Relaxed structures from a DFT study of CoCp(CO)2 adsorbed on bare RuAl(110)

They can include metastable forms and reference structures, such as a clean host or a free molecule. Learned potentials proposed many of the starting structures, and made any amorphous part.

A slab (Al32C7CoH5O2Ru32), relaxed in r2SCAN+rVV10 with the first 32 atoms held:
79
Lattice="11.9071 0 0 -5.9535 8.4196 0 0 0 27" pbc="T T F"
Al 1.488 0 5
Al 4.465 0 5
Al 7.442 0 5
Al 10.419 0 5
Ru 0 2.105 5
Ru 2.977 2.105 5
Ru 5.954 2.105 5
Ru 8.93 2.105 5
Al -1.488 4.21 5
Al 1.488 4.21 5
Al 4.465 4.21 5
Al 7.442 4.21 5
Ru -2.977 6.315 5
Ru 0 6.315 5
Ru 2.977 6.315 5
Ru 5.954 6.315 5
Ru 0 0 7.105
Ru 2.977 0 7.105
Ru 5.954 0 7.105
Ru 8.93 0 7.105
Al -1.488 2.105 7.105
Al 1.488 2.105 7.105
Al 4.465 2.105 7.105
Al 7.442 2.105 7.105
Ru -2.977 4.21 7.105
Ru 0 4.21 7.105
Ru 2.977 4.21 7.105
Ru 5.954 4.21 7.105
Al -4.465 6.315 7.105
Al -1.488 6.315 7.105
Al 1.488 6.315 7.105
Al 4.465 6.315 7.105
Al 7.448 -0.001 9.206
Ru 0.002 2.106 9.186
Ru 2.97 2.106 9.194
Ru 5.969 2.103 9.169
Ru 8.936 2.106 9.187
Al -1.485 4.216 9.197
Al 1.467 4.221 9.175
Al 4.466 4.219 9.218
Al 7.446 4.21 9.21
Ru -2.981 6.324 9.202
Ru 0.005 6.335 9.196
Ru 2.975 6.305 9.203
Ru 5.958 6.296 9.198
Al -4.487 8.411 9.173
Al -1.489 8.411 9.217
Al 4.468 8.416 9.201
Al 4.509 2.106 11.127
Al -1.505 6.275 11.247
Ru 8.92 0.013 11.287
Al -1.473 2.096 11.287
Al 1.47 2.109 11.28
Al 7.44 2.107 11.268
Ru 0.021 4.224 11.285
Ru 8.933 4.192 11.29
Al -4.449 6.312 11.294
Al 1.502 6.309 11.291
Al 4.452 6.362 11.255
Ru -5.92 8.407 11.282
Ru 3.002 0.025 11.408
Ru 3.005 4.188 11.409
Ru 5.937 4.213 11.381
Ru -0.015 8.416 11.383
C 4.277 0.608 12.797
C 4.274 3.602 12.802
Co 3.058 2.103 13.265
O 5.202 0.178 13.5
O 5.205 4.022 13.503
H 0.541 0.822 14.033
H 0.637 3.514 14.085
C 1.362 1.427 14.391
C 1.411 2.839 14.421
C 2.595 0.936 14.918
C 2.672 3.223 14.971
H -3.085 8.316 15.003
H 3.017 4.237 15.102
C 3.399 2.047 15.298
H 4.396 2.003 15.706

A slab (Al32C7CoH5O2Ru32), relaxed in r2SCAN+rVV10 with the first 32 atoms held:
79
Lattice="11.9071 0 0 -5.9535 8.4196 0 0 0 27" pbc="T T F"
Al 1.488 0 5
Al 4.465 0 5
Al 7.442 0 5
Al 10.419 0 5
Ru 0 2.105 5
Ru 2.977 2.105 5
Ru 5.954 2.105 5
Ru 8.93 2.105 5
Al -1.488 4.21 5
Al 1.488 4.21 5
Al 4.465 4.21 5
Al 7.442 4.21 5
Ru -2.977 6.315 5
Ru 0 6.315 5
Ru 2.977 6.315 5
Ru 5.954 6.315 5
Ru 0 0 7.105
Ru 2.977 0 7.105
Ru 5.954 0 7.105
Ru 8.93 0 7.105
Al -1.488 2.105 7.105
Al 1.488 2.105 7.105
Al 4.465 2.105 7.105
Al 7.442 2.105 7.105
Ru -2.977 4.21 7.105
Ru 0 4.21 7.105
Ru 2.977 4.21 7.105
Ru 5.954 4.21 7.105
Al -4.465 6.315 7.105
Al -1.488 6.315 7.105
Al 1.488 6.315 7.105
Al 4.465 6.315 7.105
Al 10.407 0 9.18
Ru 0 2.105 9.182
Ru 2.977 2.106 9.215
Ru 5.954 2.1 9.181
Ru 8.93 2.112 9.18
Al -1.478 4.207 9.226
Al 1.476 4.208 9.2
Al 4.479 4.206 9.2
Al 7.43 4.205 9.227
Ru -2.978 6.303 9.189
Ru 0.004 6.305 9.187
Ru 2.978 6.293 9.193
Ru 5.948 6.305 9.188
Al -4.451 8.4 9.207
Al -1.503 8.399 9.208
Al 1.501 8.418 9.177
Al 1.445 2.025 11.222
Al 4.513 2.025 11.222
Al -1.489 6.319 11.248
Al 1.52 6.357 11.24
Al 4.434 6.365 11.248
Ru 8.923 0.043 11.29
Al -1.481 2.127 11.27
Al 7.434 2.141 11.27
Ru -2.97 4.213 11.288
Al 7.441 6.313 11.251
Ru 0.045 8.397 11.259
Ru 5.916 8.398 11.257
Ru 2.975 0.017 11.415
Ru 0.064 4.218 11.401
Ru 5.887 4.218 11.394
Ru 2.977 4.267 11.485
C 1.582 3.67 12.84
C 4.374 3.677 12.838
Co 2.978 2.346 13.228
H -2.982 7.753 13.38
O 0.693 4.083 13.585
O 5.258 4.088 13.588
C 2.977 0.349 13.824
H 5.161 0.752 14.135
H 0.798 0.765 14.153
C 4.136 1.018 14.349
C 1.827 1.025 14.359
C 2.28 2.084 15.19
C 3.696 2.079 15.184
H 1.648 2.804 15.686
H 4.337 2.796 15.673

A slab (Al32C7CoH5O2Ru32), relaxed in rev-vdW-DF2 with the first 32 atoms held:
79
Lattice="11.9714 0 0 -5.9857 8.465 0 0 0 27.1458" pbc="T T F"
Al 1.496 0 5.027
Al 4.489 0 5.027
Al 7.482 0 5.027
Al 10.475 0 5.027
Ru 0 2.116 5.027
Ru 2.993 2.116 5.027
Ru 5.986 2.116 5.027
Ru 8.978 2.116 5.027
Al -1.496 4.233 5.027
Al 1.496 4.233 5.027
Al 4.489 4.233 5.027
Al 7.482 4.233 5.027
Ru -2.993 6.349 5.027
Ru 0 6.349 5.027
Ru 2.993 6.349 5.027
Ru 5.986 6.349 5.027
Ru 0 0 7.143
Ru 2.993 0 7.143
Ru 5.986 0 7.143
Ru 8.978 0 7.143
Al -1.496 2.116 7.143
Al 1.496 2.116 7.143
Al 4.489 2.116 7.143
Al 7.482 2.116 7.143
Ru -2.993 4.233 7.143
Ru 0 4.233 7.143
Ru 2.993 4.233 7.143
Ru 5.986 4.233 7.143
Al -4.489 6.349 7.143
Al -1.496 6.349 7.143
Al 1.496 6.349 7.143
Al 4.489 6.349 7.143
Ru 0.001 2.117 9.234
Ru 2.984 2.117 9.241
Ru 6.003 2.115 9.214
Ru 8.983 2.117 9.236
Al -1.494 4.239 9.238
Al 1.479 4.243 9.22
Ru 5.991 6.329 9.247
Ru 0.005 6.37 9.246
Al -4.506 8.456 9.218
Al 4.491 8.46 9.241
Al 4.489 4.242 9.264
Al 7.483 4.233 9.255
Ru 2.99 6.337 9.254
Ru -2.997 6.359 9.252
Al -1.499 8.456 9.263
Al 1.499 8.464 9.251
Al 4.538 2.118 11.187
Ru 8.971 0.017 11.327
Ru 0.021 4.245 11.321
Ru 8.982 4.212 11.331
Al -1.513 6.306 11.33
Al 4.476 6.399 11.337
Ru -5.952 8.454 11.319
Al -1.478 2.109 11.37
Al 1.477 2.12 11.359
Al 7.479 2.118 11.352
Ru 5.97 4.239 11.423
Al -4.47 6.348 11.38
Al 1.513 6.342 11.38
Ru -0.015 8.458 11.425
Ru 3.021 0.02 11.46
Ru 3.023 4.215 11.462
C 4.31 0.602 12.856
C 4.307 3.629 12.861
Co 3.09 2.114 13.322
O 5.236 0.164 13.566
O 5.238 4.058 13.568
H 0.558 0.825 14.098
H 0.65 3.533 14.146
C 1.384 1.436 14.457
C 1.431 2.853 14.485
C 2.622 0.946 14.988
C 2.697 3.24 15.038
H -3.088 8.363 15.082
H 3.04 4.263 15.176
C 3.427 2.062 15.371
H 4.429 2.02 15.789

A slab (Al32C7CoH5O2Ru32), relaxed in vdW-DF2 with the first 32 atoms held:
79
Lattice="12.2309 0 0 -6.1155 8.6486 0 0 0 27.7344" pbc="T T F"
Al 1.528 0 5.136
Al 4.586 0 5.136
Al 7.644 0 5.136
Al 10.702 0 5.136
Ru 0 2.162 5.136
Ru 3.058 2.162 5.136
Ru 6.116 2.162 5.136
Ru 9.173 2.162 5.136
Al -1.529 4.324 5.136
Al 1.529 4.324 5.136
Al 4.586 4.324 5.136
Al 7.644 4.324 5.136
Ru -3.058 6.487 5.136
Ru 0 6.487 5.136
Ru 3.058 6.487 5.136
Ru 6.116 6.487 5.136
Ru 0 0 7.298
Ru 3.058 0 7.298
Ru 6.116 0 7.298
Ru 9.173 0 7.298
Al -1.528 2.162 7.298
Al 1.529 2.162 7.298
Al 4.586 2.162 7.298
Al 7.644 2.162 7.298
Ru -3.058 4.324 7.298
Ru 0 4.324 7.298
Ru 3.058 4.324 7.298
Ru 6.116 4.324 7.298
Al -4.586 6.487 7.298
Al -1.528 6.487 7.298
Al 1.529 6.487 7.298
Al 4.586 6.487 7.298
Ru -0.004 2.163 9.432
Ru 3.046 2.162 9.441
Ru 6.14 2.16 9.407
Ru 9.175 2.162 9.432
Al -1.528 4.334 9.432
Al 1.506 4.329 9.415
Ru 0.004 6.501 9.435
Ru 6.12 6.472 9.437
Al -4.609 8.645 9.413
Al 4.588 8.64 9.436
Al 4.597 4.331 9.469
Al 7.646 4.332 9.457
Ru -3.063 6.514 9.461
Ru 3.055 6.458 9.463
Al -1.52 8.642 9.469
Al 1.531 8.639 9.454
Al 4.637 2.163 11.405
Ru 9.178 0.019 11.571
Al -1.507 2.153 11.603
Al 1.488 2.168 11.587
Al 7.644 2.167 11.605
Ru -3.039 4.303 11.575
Ru 6.128 4.341 11.642
Ru 0.022 4.354 11.569
Al -4.564 6.48 11.624
Al -1.54 6.46 11.571
Al 1.548 6.485 11.623
Al 4.579 6.525 11.579
Ru -6.077 8.621 11.568
Ru 0.016 8.632 11.646
Ru 3.099 0.045 11.748
Ru 3.103 4.285 11.747
C 4.192 0.633 13.317
C 4.192 3.694 13.318
Co 2.896 2.164 13.714
O 5.149 0.297 13.998
O 5.152 4.025 13.998
H 0.317 0.82 14.547
H 0.325 3.519 14.55
C 1.107 1.458 14.911
C 1.112 2.875 14.913
C 2.349 1.013 15.481
C 2.356 3.312 15.486
H 2.656 4.338 15.622
H -3.471 8.633 15.613
C 3.11 2.16 15.864
H 4.087 2.156 16.317
